Relaxed structures from a DFT study of these cases:
- an O vacancy near the interface of amorphous SiO2 on amorphous InGaZnO4
- an O vacancy with added S near the interface of amorphous SiO2 on amorphous InGaZnO4

They can include metastable forms and reference structures, such as a clean host or a free molecule. Learned potentials proposed many of the starting structures, and made any amorphous part.

A periodic cell (Ga20In20O149SSi35Zn20, charge +4, net moment 2 μB), relaxed in r2SCAN:
245
Lattice="11 0 0 0 11 0 0 0 26.3236" pbc="T T T"
O 6.917 4.541 0.122
Si 9.339 10.1 0.103
O 7.644 9.998 0.207
O 4.688 10.288 0.171
O 6.727 1.902 0.436
O 9.824 0.559 0.452
Zn 8.866 2.139 0.506
Zn 0.486 5.801 0.528
O 1.581 7.476 0.532
O 4.633 3.78 0.559
Ga 6.264 0.163 0.712
O 2.098 2.521 0.703
O 2.021 10.402 0.815
In 5.427 5.828 0.942
O 9.601 6.011 1.048
O 6.706 7.473 1.162
O 10.029 9.055 1.169
Ga 0.914 8.795 1.845
Zn 3.014 3.906 1.894
In 8.69 7.587 1.917
O 9.141 3.192 2.118
In 1.825 1.034 2.158
O 1.095 4.775 2.188
O 6.008 10.869 2.493
Zn 4.526 9.478 2.586
O 4.284 5.477 2.676
O 2.654 8.525 2.839
Ga 10.723 3.667 2.854
O 10.942 7.56 3.108
O 6.024 2.936 3.196
O 0.674 10.336 3.156
O 3.437 0.004 3.327
Zn 7.86 2.498 3.314
O 3.19 2.62 3.393
O 0.572 2.15 3.503
Zn 3.644 7.066 3.708
O 8.159 8.607 3.682
Ga 5.519 4.593 3.785
Zn 0.821 5.984 3.803
Zn 7.364 10.341 3.799
In 4.975 1.3 3.944
O 6.98 5.72 3.906
Ga 2.194 9.893 4.149
O 8.532 0.882 4.184
O 5.089 8.34 4.199
O 10.335 4.61 4.481
In 10.596 0.653 4.653
Zn 6.795 7.51 4.787
In 9.949 8.241 4.808
Ga 2.415 2.287 5.037
O 2.377 6.234 4.95
O 6.145 0.015 5.255
In 8.38 5.016 5.309
O 1.698 0.622 5.43
O 4.732 4.707 5.465
O 7.262 3.248 5.644
O 2.569 9.075 5.73
O 10.51 9.909 5.832
O 4.148 2.015 5.865
O 8.566 7.022 5.895
Zn 4.974 9.448 5.864
Ga 3.081 5.008 6.245
O 0.152 7.09 6.187
In 7.814 1.256 6.264
O 10.006 1.911 6.312
O 1.79 3.602 6.27
Zn 10.789 3.696 6.256
Ga 1.882 7.552 6.483
Ga 5.604 3.562 6.668
O 6.134 8.063 6.859
In 1.858 10.548 7.241
O 9.38 4.839 7.308
Ga 4.364 1.121 7.534
O 2.967 6.394 7.474
Ga 9.903 6.708 7.501
O 4.167 10.29 7.475
O 8.065 10.599 7.548
O 6.043 1.891 7.578
O 6.487 4.938 7.688
Zn 9.92 9.879 7.674
O 3.915 3.925 7.912
Ga 7.403 8.903 7.878
Zn 5.512 6.636 8.046
O 2.652 1.317 8.315
Zn 10.257 1.694 8.289
O 1.562 8.696 8.27
Ga 2.279 3.112 8.42
O 9.07 8.161 8.376
O 0.214 0.034 8.524
O 8.397 2.291 8.517
Ga 7.954 4.093 8.476
O 0.456 3.276 8.754
O 0.244 6.262 8.886
Ga 6.718 1.535 9.327
O 4.274 7.759 9.319
In 2.212 7.004 9.403
In 4.615 9.786 9.527
O 6.684 9.197 9.592
O 4.936 0.846 9.695
Ga 10.777 4.702 9.684
Zn 4.702 4.123 9.768
O 6.476 3.359 9.992
O 8.911 4.782 9.988
Zn 0.885 9.675 9.994
O 6.411 6.361 10.124
O 2.959 3.214 10.314
O 7.571 0.795 10.824
In 2.998 1.212 10.803
O 3.627 5.689 10.766
Ga 8.042 6.158 10.812
In 8.24 9.78 10.803
O 2.82 10.15 10.783
Ga 4.91 7.03 10.912
O 10.238 10.296 10.926
O 1.459 7.987 11.212
O 0.556 4.972 11.359
In 7.649 2.759 11.647
O 9.076 7.362 11.614
O 9.647 2.522 11.71
Zn 2.462 4.455 11.754
Ga 10.461 0.862 11.866
O 1.166 1.53 11.978
O 4.729 8.366 12.153
In 0.105 6.883 12.337
O 7.347 5.025 12.436
Zn 10.839 3.713 12.704
In 2.692 8.929 12.749
O 7.54 9.454 12.774
O 3.635 1.296 12.865
O 6.006 2.684 12.88
S 5.887 5.211 12.901
O 9.841 0.04 13.512
O 5.932 0.114 13.538
Zn 8.545 7.954 13.467
Ga 5.8 9.145 13.509
Si 5.081 1.504 13.564
O 2.057 4.245 13.68
O 10.176 5.398 13.654
O 10.405 8.384 13.714
Zn 7.876 0.232 13.76
O 1.857 6.891 13.775
O 1.339 10.237 13.814
In 1.826 1.537 14.014
O 10.886 2.512 14.233
Si 10.794 9.87 14.208
O 6.873 7.64 14.464
O 4.155 9.235 14.503
O 8.168 2.062 14.601
Si 2.056 5.551 14.636
O 4.862 2.052 15.048
Si 9.65 2.438 15.247
Si 9.945 5.359 15.235
O 6.677 5.114 15.282
In 6.512 3.12 15.482
O 3.308 5.589 15.663
O 8.915 6.518 15.696
Si 7.252 6.578 15.663
O 9.367 3.959 15.796
O 10.414 9.938 15.785
O 0.558 5.454 15.886
O 2.098 1.878 15.964
Si 4.185 9.638 16.1
O 5.528 10.526 16.307
O 9.968 1.443 16.455
O 2.873 10.436 16.557
O 8.009 10.766 16.594
Si 9.624 10.9 16.814
O 4.397 8.335 17.006
O 4.689 3.752 17.08
O 6.735 7.088 17.083
Si 2.51 0.913 17.167
Si 3.695 5.049 17.163
Si 6.605 0.143 17.315
O 6.388 1.817 17.362
Si 0.782 5.339 17.642
O 2.244 4.676 17.788
Si 5.379 7.428 17.909
O 3.826 1.416 18.008
Si 5.001 2.479 18.069
O 4.504 6.076 18.089
O 0.717 6.878 18.108
O 1.348 0.812 18.267
O 10.655 4.443 18.345
O 10.034 10.6 18.324
O 6.468 10.655 18.827
Si 0.008 0.633 19.137
O 10.15 2.001 19.262
O 5.898 8.121 19.269
O 5.402 3.01 19.512
O 2.647 8.063 19.489
Si 1.193 7.358 19.603
Si 10.404 3.522 19.709
Si 5.902 9.615 19.951
O 0.194 8.399 20.327
O 4.346 9.898 20.279
O 3.207 4.072 20.459
O 1.333 6.002 20.457
O 0.368 0.03 20.568
O 0.744 3.5 20.59
O 9.17 4.083 20.601
Si 4.762 3.818 20.77
Si 3.354 8.735 20.801
O 5.433 5.282 20.921
Si 1.812 4.59 21.073
Si 0.642 9.632 21.321
O 6.72 9.78 21.307
O 4.082 7.547 21.623
O 2.205 9.425 21.685
O 4.944 2.945 22.099
Si 5.065 6.355 22.087
Si 8.838 3.96 22.197
O 7.548 3.025 22.436
O 6.464 7.005 22.494
O 1.906 4.762 22.664
O 10.875 9.667 22.711
Si 6.806 10.372 22.838
O 10.176 3.43 22.935
O 8.537 5.404 22.895
O 8.897 8.02 22.856
O 6.132 0.834 22.961
Si 6.161 2.431 23.036
O 8.4 10.598 23.08
Si 7.874 6.846 23.223
O 4.373 5.522 23.314
Si 9.464 9.437 23.416
Si 2.92 5.035 23.888
O 6.138 9.391 23.91
O 5.872 2.96 24.541
Si 10.553 3.434 24.517
O 2.956 3.652 24.747
O 0.707 2.332 24.778
O 2.39 6.306 24.757
O 7.623 6.849 24.84
O 9.705 9.419 25.004
O 2.834 9.066 25.083
O 2.959 0.895 25.152
O 9.1 3.165 25.244
O 10.89 4.911 25.156
Si 2.208 2.346 25.402
In 8.727 5.242 25.701
Si 2.78 7.556 25.716
In 6.261 8.414 25.653
Si 3.112 10.449 25.917
Si 5.969 3.235 26.129
O 4.342 7.291 26.194

A periodic cell (Ga20In20O149SSi35Zn20, charge +2), relaxed in r2SCAN:
245
Lattice="11 0 0 0 11 0 0 0 26.3236" pbc="T T T"
O 6.913 4.557 0.083
Si 9.325 10.116 0.087
O 7.633 10.003 0.207
O 4.684 10.319 0.261
O 9.782 0.592 0.381
O 6.718 1.921 0.407
Zn 8.848 2.177 0.571
O 4.643 3.804 0.576
Zn 0.511 5.819 0.565
O 1.602 7.497 0.561
Ga 6.284 0.19 0.758
O 2.154 2.548 0.756
O 2.004 10.444 0.836
In 5.468 5.824 1.007
O 9.627 6.051 1.067
O 6.783 7.447 1.185
O 10.041 9.105 1.168
Ga 0.929 8.854 1.879
Zn 3.035 3.934 1.983
In 8.762 7.622 2.002
In 1.859 1.072 2.223
O 9.101 3.253 2.155
O 1.098 4.8 2.22
O 6.085 10.916 2.541
Zn 4.569 9.539 2.613
O 4.335 5.475 2.741
Ga 10.703 3.699 2.889
O 2.635 8.576 2.859
O 10.889 7.618 3.136
O 6.042 2.974 3.234
O 0.714 10.389 3.179
O 3.474 0.042 3.343
Zn 7.886 2.538 3.428
O 0.526 2.155 3.45
O 3.227 2.664 3.505
Zn 3.655 7.117 3.675
Zn 0.771 6.033 3.829
O 8.18 8.62 3.771
Ga 5.556 4.609 3.903
Zn 7.39 10.373 3.935
In 5.025 1.324 4.013
O 7.019 5.735 4.037
O 5.108 8.359 4.149
O 8.58 0.916 4.249
Ga 2.218 9.935 4.204
O 10.322 4.662 4.501
In 10.664 0.682 4.705
Zn 6.775 7.533 4.827
O 2.373 6.315 4.89
In 9.954 8.286 4.912
Ga 2.583 2.335 5.201
O 6.089 0.001 5.293
O 1.825 0.682 5.467
In 8.371 5.035 5.499
O 4.768 4.75 5.584
O 7.253 3.236 5.681
O 2.737 9.091 5.747
O 10.91 9.866 5.796
Zn 4.91 9.447 5.891
O 4.294 2.077 6.025
O 8.604 7.068 6.069
Ga 3.071 5.144 6.166
O 0.17 7.086 6.221
O 10.148 1.982 6.314
O 1.902 3.684 6.298
Zn 10.906 3.781 6.26
In 7.914 1.326 6.362
Ga 1.872 7.649 6.547
Ga 5.604 3.561 6.834
O 6.157 8.063 6.807
O 8.397 10.354 6.809
O 9.489 4.791 7.347
In 2.022 10.607 7.291
O 2.856 6.373 7.485
Ga 9.938 6.709 7.588
Ga 7.485 9.021 7.63
Zn 10.125 9.896 7.609
O 4.214 10.323 7.58
Ga 4.503 1.137 7.736
O 6.208 1.809 7.734
O 6.685 4.898 7.734
O 4.165 3.911 8.192
Zn 5.821 6.649 8.169
O 1.583 8.717 8.222
Zn 10.482 1.778 8.282
O 2.76 1.404 8.411
O 0.342 0.08 8.497
O 8.556 2.076 8.511
O 9.09 8.28 8.457
Ga 2.484 3.218 8.622
Ga 8.023 3.888 8.603
O 0.639 3.356 8.806
O 0.222 6.347 8.961
O 6.889 9.859 9.219
O 4.417 7.726 9.276
In 2.244 7.08 9.437
Ga 6.88 1.306 9.551
In 4.731 9.739 9.63
Ga 10.84 4.737 9.72
O 5.014 0.831 9.863
O 6.742 3.204 10.033
O 8.991 4.753 9.953
O 6.716 6.898 10.028
Zn 0.916 9.726 10.016
Zn 4.923 3.903 10.12
O 3.079 3.212 10.523
In 8.442 9.107 10.491
O 2.817 10.131 10.665
O 3.331 5.953 10.826
O 10.181 10.239 10.761
In 2.998 1.169 10.863
Ga 8.011 5.971 10.883
Ga 4.967 6.941 10.936
O 7.792 0.795 11.116
O 1.364 8.089 11.222
O 0.577 4.981 11.394
O 9.154 7.236 11.516
O 9.723 2.601 11.586
Ga 10.313 0.847 11.677
Zn 2.497 4.561 11.835
O 1.103 1.384 11.91
In 7.708 2.806 11.944
O 4.641 8.464 12.007
S 5.506 5.128 12.224
O 7.206 4.968 12.289
In 0.119 6.875 12.344
O 7.364 9.11 12.331
Zn 10.882 3.696 12.712
In 2.653 8.956 12.714
O 5.857 2.402 12.827
O 3.567 0.906 12.94
Zn 7.763 10.97 12.888
O 9.692 0 13.334
Zn 8.451 7.864 13.354
Ga 5.726 8.968 13.451
Si 5.036 1.215 13.58
O 10.13 5.403 13.644
O 5.958 10.857 13.572
O 1.988 4.3 13.716
O 10.265 8.365 13.668
O 1.788 6.951 13.803
O 1.2 10.189 13.775
In 1.692 1.356 13.966
Si 10.628 9.87 14.108
O 10.831 2.46 14.204
O 8.116 2.379 14.283
O 6.821 7.673 14.428
O 4.062 9.114 14.497
Si 1.999 5.609 14.653
O 4.836 1.823 15.053
Si 9.52 2.508 15.132
In 6.293 3.21 15.071
Si 9.885 5.394 15.222
O 6.557 5.153 15.317
Si 7.16 6.586 15.628
O 3.245 5.664 15.679
O 8.831 6.539 15.663
O 10.279 10.002 15.683
O 9.393 3.993 15.816
O 2.048 1.843 15.876
O 0.507 5.514 15.895
Si 4.073 9.553 16.084
O 9.656 1.472 16.344
O 5.404 10.422 16.357
O 2.772 10.398 16.509
O 7.876 10.643 16.649
Si 9.462 10.915 16.73
O 4.586 3.72 16.951
O 6.657 7.18 17.033
O 4.225 8.266 17.035
Si 2.464 0.899 17.091
Si 3.657 5.044 17.131
Si 6.486 0.112 17.307
O 6.317 1.767 17.314
Si 0.738 5.34 17.627
O 2.205 4.69 17.783
O 3.765 1.41 17.944
Si 4.958 2.468 17.946
Si 5.303 7.418 17.888
O 4.512 6.013 18.088
O 0.655 6.866 18.138
O 1.298 0.849 18.197
O 9.989 10.632 18.219
O 10.637 4.441 18.372
O 6.356 10.667 18.851
Si 10.965 0.627 19.052
O 10.122 1.996 19.25
O 5.799 8.117 19.263
O 5.307 3.06 19.397
O 2.583 8.017 19.528
Si 1.123 7.328 19.63
Si 10.391 3.506 19.715
Si 5.811 9.611 19.948
O 0.117 8.374 20.339
O 4.258 9.885 20.31
O 3.172 4.104 20.497
O 1.247 5.988 20.512
O 0.344 10.996 20.474
O 0.721 3.474 20.62
O 9.165 4.054 20.634
Si 4.74 3.828 20.703
Si 3.289 8.706 20.827
O 5.416 5.29 20.892
Si 1.769 4.584 21.109
Si 0.578 9.631 21.29
O 6.621 9.755 21.323
O 4.042 7.535 21.655
O 2.126 9.389 21.704
O 4.983 2.938 22.017
Si 5.045 6.341 22.075
Si 8.843 3.936 22.228
O 7.569 2.981 22.482
O 6.445 6.988 22.496
O 1.875 4.764 22.705
O 10.794 9.732 22.671
O 8.877 8.01 22.839
Si 6.723 10.351 22.85
O 8.521 5.389 22.899
O 6.07 0.823 22.98
Si 6.142 2.424 23.022
O 10.183 3.432 22.984
O 8.319 10.577 23.086
Si 7.859 6.832 23.218
O 4.366 5.493 23.299
Si 9.411 9.44 23.402
Si 2.917 5.046 23.906
O 6.075 9.375 23.944
O 5.826 2.975 24.519
Si 10.568 3.459 24.566
O 0.722 2.36 24.847
O 2.962 3.671 24.776
O 2.432 6.335 24.777
O 7.628 6.857 24.836
O 9.673 9.412 24.989
O 2.872 9.086 25.134
O 2.979 0.918 25.192
O 10.914 4.946 25.176
O 9.121 3.205 25.302
Si 2.231 2.371 25.456
In 8.74 5.278 25.74
In 6.291 8.406 25.693
Si 2.812 7.572 25.761
Si 3.123 10.475 25.97
Si 5.956 3.253 26.109
O 4.37 7.298 26.257

A periodic cell (Ga20In20O149SSi35Zn20, charge +1, net moment 1 μB), relaxed in r2SCAN:
245
Lattice="11 0 0 0 11 0 0 0 26.3236" pbc="T T T"
Si 9.324 10.094 0.112
O 4.732 10.288 0.104
O 7.63 9.985 0.176
O 6.726 1.907 0.426
O 9.775 0.559 0.474
O 1.551 7.482 0.519
Zn 8.839 2.151 0.629
O 4.64 3.767 0.594
Zn 0.464 5.79 0.575
Ga 6.281 0.169 0.714
O 2.151 2.513 0.727
O 2.067 10.424 0.805
In 5.416 5.814 0.93
O 9.561 6.019 1.01
O 6.665 7.477 1.166
O 10.008 9.042 1.174
In 8.657 7.573 1.918
Ga 0.913 8.749 1.881
Zn 3.008 3.897 1.955
In 1.873 1.019 2.179
O 9.063 3.246 2.197
O 1.081 4.758 2.2
O 6.051 10.823 2.48
Zn 4.595 9.418 2.628
O 4.302 5.445 2.678
O 2.686 8.484 2.821
Ga 10.701 3.648 2.869
O 10.954 7.506 3.093
O 0.716 10.279 3.14
O 6.014 2.894 3.156
O 3.495 10.959 3.297
O 0.492 2.071 3.371
O 3.164 2.564 3.417
Zn 7.865 2.525 3.485
Zn 3.664 7.032 3.72
O 8.18 8.58 3.682
Ga 5.56 4.557 3.772
Zn 7.4 10.318 3.827
O 7.021 5.681 3.905
Zn 0.818 5.944 3.883
In 5.017 1.253 3.958
Ga 2.244 9.868 4.136
O 8.567 0.844 4.214
O 5.126 8.278 4.192
O 10.361 4.581 4.496
In 10.646 0.624 4.641
Zn 6.832 7.465 4.817
In 9.983 8.211 4.806
O 2.422 6.189 4.947
Ga 2.523 2.244 5.123
O 6.159 10.95 5.24
O 1.758 0.581 5.386
O 4.77 4.629 5.438
In 8.401 4.996 5.366
O 7.312 3.185 5.554
O 2.655 9.046 5.697
O 10.583 9.874 5.796
O 4.235 1.946 5.886
O 8.614 7.007 5.88
Zn 5.02 9.394 5.887
O 0.229 7.043 6.139
O 1.845 3.598 6.224
In 7.928 1.239 6.31
O 10.121 1.875 6.294
Zn 10.856 3.678 6.294
Ga 3.142 4.976 6.253
Ga 1.952 7.545 6.503
Ga 5.635 3.507 6.68
O 6.184 7.978 6.816
In 1.958 10.51 7.236
O 9.447 4.807 7.28
O 3.178 6.43 7.416
O 6.123 1.825 7.533
Ga 10.021 6.652 7.511
O 4.239 10.179 7.526
O 8.105 10.495 7.466
Ga 4.468 1.004 7.598
O 6.547 4.932 7.608
Zn 9.982 9.867 7.649
Ga 7.488 8.777 7.845
O 3.987 3.928 7.903
Zn 5.345 6.582 7.947
O 2.727 1.285 8.209
O 1.64 8.619 8.192
Zn 10.369 1.686 8.315
O 9.205 8.135 8.315
O 8.486 2.251 8.384
Ga 2.412 3.055 8.496
Ga 7.956 4.07 8.532
O 0.296 10.994 8.477
O 0.577 3.255 8.751
O 0.409 6.149 8.777
Ga 6.828 1.433 9.266
In 2.304 6.971 9.412
O 4.405 7.638 9.398
O 5.028 0.751 9.642
O 6.809 9.034 9.556
Ga 10.8 4.671 9.665
In 4.755 9.658 9.654
O 6.62 3.266 9.853
Zn 4.883 4.173 9.854
O 8.964 4.844 9.902
Zn 0.969 9.647 9.978
O 3.152 3.095 10.293
O 6.362 5.978 10.463
O 7.698 0.634 10.677
O 3.525 5.635 10.67
O 2.866 10.13 10.711
In 8.38 9.586 10.783
O 10.346 10.242 10.889
In 3.19 1.144 10.956
Ga 4.925 6.889 11.102
O 1.438 7.988 11.124
Ga 7.995 5.755 11.249
O 9.809 2.43 11.404
O 0.496 4.95 11.361
In 7.769 2.582 11.573
Zn 2.349 4.316 11.575
O 9.01 7.226 11.68
Ga 10.621 0.83 11.81
O 1.313 1.525 11.956
O 4.789 8.568 11.976
In 0.149 6.899 12.366
O 5.908 2.443 12.455
Zn 10.346 3.877 12.625
O 7.988 4.448 12.59
In 2.719 8.918 12.725
O 7.597 9.468 12.709
O 3.668 1.182 13.044
S 4.918 5.581 13.206
O 9.941 0.07 13.432
O 2.349 4.154 13.522
O 2.139 6.851 13.484
Zn 8.542 7.942 13.5
Ga 5.789 9.191 13.481
Si 5.177 1.493 13.569
O 5.967 0.067 13.659
Zn 7.939 0.173 13.671
O 10.293 5.53 13.734
O 10.415 8.399 13.709
O 1.385 10.163 13.758
In 1.877 1.978 13.962
O 10.846 2.704 14.14
Si 2.923 5.572 14.098
O 8.211 2.065 14.156
Si 10.851 9.89 14.162
In 6.704 3.726 14.258
O 6.769 7.873 14.468
O 4.111 9.174 14.487
O 5.266 2.374 14.897
Si 9.528 2.51 15.041
Si 9.79 5.443 15.255
O 6.308 5.381 15.372
O 9.023 4.012 15.516
O 8.681 6.61 15.532
Si 7.044 6.775 15.644
O 3.217 5.638 15.668
O 10.387 10.029 15.723
O 2.144 1.994 15.932
Si 4.08 9.653 16.063
O 0.069 5.552 16.208
O 9.8 1.542 16.291
O 5.412 10.54 16.289
O 2.769 10.491 16.47
O 7.926 10.776 16.51
Si 9.531 10.989 16.7
Si 2.482 0.974 17.107
O 4.416 3.731 17.095
O 6.618 7.314 17.09
O 4.214 8.401 17.067
Si 3.528 5.059 17.158
Si 6.521 0.162 17.267
O 6.324 1.765 17.428
Si 0.559 5.438 17.735
O 2.058 4.826 17.814
Si 5.221 7.464 17.911
O 3.789 1.384 17.994
Si 4.961 2.493 17.966
O 4.402 6.086 18.058
O 1.263 0.919 18.166
O 9.953 10.713 18.223
O 0.558 6.954 18.309
O 10.515 4.516 18.555
O 6.453 10.515 18.75
Si 10.958 0.681 19.061
O 10.089 2.022 19.324
O 5.709 8.067 19.338
O 5.333 3.047 19.447
O 2.588 8.084 19.622
Si 1.137 7.367 19.75
Si 10.318 3.53 19.821
Si 5.845 9.591 19.922
O 4.317 9.945 20.351
O 0.376 0.023 20.462
O 3.12 4.019 20.457
O 0.149 8.396 20.508
O 1.312 6.019 20.612
O 0.649 3.499 20.723
Si 4.696 3.823 20.698
O 9.077 4.053 20.739
O 5.297 5.32 20.892
Si 3.326 8.79 20.891
Si 1.767 4.565 21.123
O 6.704 9.749 21.272
Si 0.621 9.709 21.351
O 4.063 7.62 21.75
O 2.178 9.515 21.765
O 4.929 2.978 22.053
Si 5.035 6.375 22.09
Si 8.799 3.933 22.327
O 6.494 6.945 22.444
O 7.508 3.016 22.593
O 1.925 4.699 22.717
O 10.806 9.844 22.715
Si 6.726 10.342 22.799
O 6.042 0.805 22.893
O 8.912 8.027 22.869
Si 6.073 2.402 23.03
O 10.143 3.387 23.033
O 8.543 5.389 23.061
O 8.304 10.588 23.12
Si 7.866 6.87 23.249
O 4.391 5.538 23.351
Si 9.427 9.476 23.422
Si 2.936 5.042 23.913
O 6.056 9.346 23.859
O 5.73 2.854 24.551
Si 10.57 3.416 24.599
O 2.379 6.329 24.742
O 0.741 2.328 24.826
O 2.979 3.68 24.803
O 7.592 6.923 24.858
O 9.711 9.442 25.004
O 2.996 0.911 25.14
O 2.834 9.075 25.079
O 10.913 4.91 25.183
Si 2.248 2.356 25.433
O 9.138 3.158 25.358
In 8.713 5.255 25.651
Si 2.758 7.567 25.716
In 6.201 8.446 25.656
Si 3.14 10.461 25.904
Si 5.936 3.215 26.11
O 4.312 7.289 26.207
O 6.87 4.554 26.309

A periodic cell (Ga20In20O149SSi35Zn20, charge +2, net moment 2 μB), relaxed in r2SCAN:
245
Lattice="11 0 0 0 11 0 0 0 26.3236" pbc="T T T"
O 6.874 4.553 0.004
Si 9.317 10.102 0.117
O 4.717 10.284 0.14
O 7.624 9.985 0.183
O 6.72 1.908 0.436
O 9.761 0.563 0.516
O 1.552 7.481 0.525
Zn 8.831 2.162 0.632
O 4.638 3.769 0.603
Zn 0.457 5.797 0.568
Ga 6.276 0.168 0.722
O 2.15 2.508 0.739
O 2.051 10.41 0.82
In 5.41 5.818 0.924
O 9.551 6.023 1.011
O 6.637 7.497 1.18
O 10.004 9.046 1.175
In 8.634 7.582 1.896
Ga 0.925 8.764 1.866
Zn 3.019 3.894 1.951
In 1.883 1.018 2.189
O 9.075 3.249 2.207
O 1.088 4.759 2.194
O 6.059 10.826 2.497
Zn 4.607 9.415 2.63
O 4.314 5.449 2.686
O 2.718 8.485 2.825
Ga 10.717 3.65 2.872
O 10.984 7.518 3.09
O 6.023 2.895 3.174
O 0.729 10.277 3.157
O 3.504 10.959 3.319
O 0.501 2.073 3.384
O 3.173 2.569 3.429
Zn 7.871 2.536 3.487
Zn 3.685 7.032 3.729
O 8.18 8.582 3.677
Ga 5.569 4.564 3.778
Zn 7.417 10.321 3.828
O 7.032 5.683 3.918
Zn 0.848 5.952 3.851
In 5.031 1.248 3.967
Ga 2.257 9.851 4.139
O 8.573 0.857 4.224
O 5.142 8.284 4.234
O 10.389 4.583 4.506
In 10.659 0.629 4.647
Zn 6.845 7.462 4.846
In 9.987 8.213 4.783
O 2.431 6.193 4.947
Ga 2.544 2.244 5.134
O 6.195 10.946 5.262
O 1.756 0.592 5.41
O 4.784 4.634 5.448
In 8.426 5.001 5.364
O 7.329 3.196 5.568
O 2.642 9.043 5.717
O 10.54 9.886 5.789
O 4.253 1.931 5.893
O 8.614 7.015 5.88
Zn 5.038 9.37 5.919
O 0.201 7.067 6.142
In 7.92 1.251 6.308
O 10.12 1.899 6.307
O 1.884 3.586 6.276
Zn 10.886 3.705 6.301
Ga 3.168 5.006 6.269
Ga 1.92 7.539 6.497
Ga 5.66 3.538 6.698
O 6.227 7.99 6.883
In 1.999 10.521 7.245
O 9.468 4.821 7.289
O 3.003 6.39 7.462
Ga 10.007 6.682 7.521
O 4.266 10.194 7.529
O 8.142 10.578 7.535
Ga 4.5 1.021 7.604
O 6.15 1.852 7.556
O 6.62 4.941 7.618
Zn 10.017 9.882 7.647
O 4.034 3.923 7.901
Ga 7.51 8.871 7.853
O 2.755 1.29 8.232
O 1.619 8.669 8.225
Zn 10.375 1.711 8.309
Zn 5.718 6.618 8.255
O 9.206 8.181 8.323
O 8.515 2.265 8.435
Ga 2.408 3.073 8.428
O 0.311 0.04 8.474
Ga 8.004 4.074 8.536
O 0.576 3.286 8.733
O 0.355 6.218 8.825
Ga 6.844 1.445 9.303
In 2.306 6.973 9.406
O 4.402 7.653 9.4
O 6.815 9.085 9.565
O 5.051 0.76 9.655
Ga 10.811 4.697 9.665
In 4.751 9.669 9.669
Zn 4.847 4.123 9.818
O 6.62 3.295 9.868
O 8.974 4.854 9.928
Zn 0.97 9.634 9.956
O 3.123 3.107 10.256
O 6.409 6.143 10.344
O 7.725 0.674 10.743
O 3.565 5.624 10.659
O 2.857 10.146 10.704
In 8.398 9.57 10.8
O 10.357 10.271 10.843
In 3.163 1.161 10.906
Ga 4.918 6.902 11.119
O 1.448 8.011 11.126
Ga 7.999 5.824 11.218
O 0.541 4.982 11.347
O 9.842 2.485 11.405
In 7.81 2.673 11.576
Zn 2.386 4.321 11.574
O 9.013 7.292 11.668
Ga 10.62 0.857 11.777
O 1.31 1.549 11.945
O 4.782 8.589 11.981
O 5.926 2.455 12.443
In 0.154 6.919 12.36
Zn 10.514 3.864 12.632
O 7.894 4.546 12.568
In 2.712 8.951 12.732
O 7.589 9.478 12.717
O 3.676 1.184 12.998
S 4.906 5.58 13.174
O 9.929 0.087 13.383
Si 5.177 1.496 13.529
O 2.339 4.159 13.516
O 2.133 6.867 13.478
Zn 8.543 7.961 13.529
Ga 5.772 9.206 13.495
Zn 7.936 0.21 13.61
O 5.969 0.084 13.671
O 10.294 5.528 13.704
O 10.425 8.427 13.695
O 1.376 10.223 13.757
In 1.882 1.918 13.96
O 8.213 2.1 14.102
Si 2.907 5.581 14.092
Si 10.839 9.926 14.148
O 10.864 2.695 14.162
In 6.729 3.775 14.251
O 6.74 7.886 14.462
O 4.086 9.202 14.485
O 5.257 2.424 14.838
Si 9.517 2.526 15.025
Si 9.781 5.459 15.227
O 6.282 5.399 15.376
O 8.997 4.032 15.474
O 8.665 6.631 15.467
Si 7.025 6.791 15.638
O 3.222 5.647 15.655
O 10.351 10.069 15.695
O 2.19 1.984 15.916
Si 4.058 9.658 16.073
O 0.041 5.563 16.199
O 9.746 1.566 16.284
O 5.382 10.561 16.284
O 2.743 10.479 16.5
O 7.895 10.782 16.515
Si 9.497 0.009 16.698
Si 2.472 0.975 17.119
O 4.393 3.728 17.087
O 6.626 7.321 17.093
O 4.219 8.394 17.052
Si 3.519 5.067 17.151
Si 6.492 0.173 17.269
O 6.29 1.781 17.4
Si 0.539 5.444 17.729
O 2.043 4.842 17.792
Si 5.223 7.466 17.913
O 3.771 1.386 18.015
Si 4.938 2.503 17.978
O 4.406 6.084 18.049
O 1.227 0.963 18.143
O 9.938 10.727 18.21
O 0.535 6.956 18.308
O 10.505 4.508 18.543
O 6.418 10.538 18.753
Si 10.938 0.696 19.056
O 10.059 2.026 19.334
O 5.704 8.078 19.334
O 5.326 3.06 19.449
O 2.569 8.074 19.626
Si 10.306 3.536 19.823
Si 1.113 7.366 19.752
Si 5.822 9.602 19.926
O 4.291 9.943 20.347
O 0.381 0.024 20.44
O 3.113 4.04 20.448
O 0.127 8.4 20.506
O 1.281 6.017 20.614
O 0.644 3.493 20.714
Si 4.687 3.838 20.702
O 9.076 4.077 20.745
O 5.296 5.33 20.898
Si 3.306 8.786 20.894
Si 1.754 4.567 21.121
Si 0.605 9.714 21.343
O 6.679 9.762 21.277
O 4.052 7.623 21.754
O 2.157 9.508 21.769
O 4.915 2.99 22.057
Si 5.027 6.381 22.098
Si 8.791 3.944 22.33
O 6.483 6.954 22.459
O 7.497 3.028 22.589
O 1.918 4.691 22.717
O 10.781 9.869 22.7
Si 6.703 10.354 22.804
O 6.024 0.819 22.9
O 8.904 8.037 22.887
Si 6.063 2.415 23.03
O 10.133 3.389 23.037
O 8.535 5.394 23.083
O 8.279 10.595 23.131
Si 7.857 6.879 23.26
O 4.38 5.542 23.357
Si 9.414 9.494 23.423
Si 2.927 5.038 23.913
O 6.025 9.363 23.866
O 5.73 2.868 24.555
Si 10.565 3.412 24.6
O 2.363 6.322 24.745
O 0.733 2.325 24.839
O 2.971 3.678 24.811
O 7.582 6.932 24.872
O 9.715 9.476 25.005
O 2.829 9.074 25.086
O 2.987 0.904 25.16
O 10.902 4.908 25.187
Si 2.242 2.354 25.441
O 9.133 3.154 25.363
In 8.708 5.258 25.64
Si 2.752 7.561 25.712
In 6.182 8.45 25.651
Si 3.129 10.454 25.917
Si 5.935 3.217 26.115
O 4.307 7.283 26.198
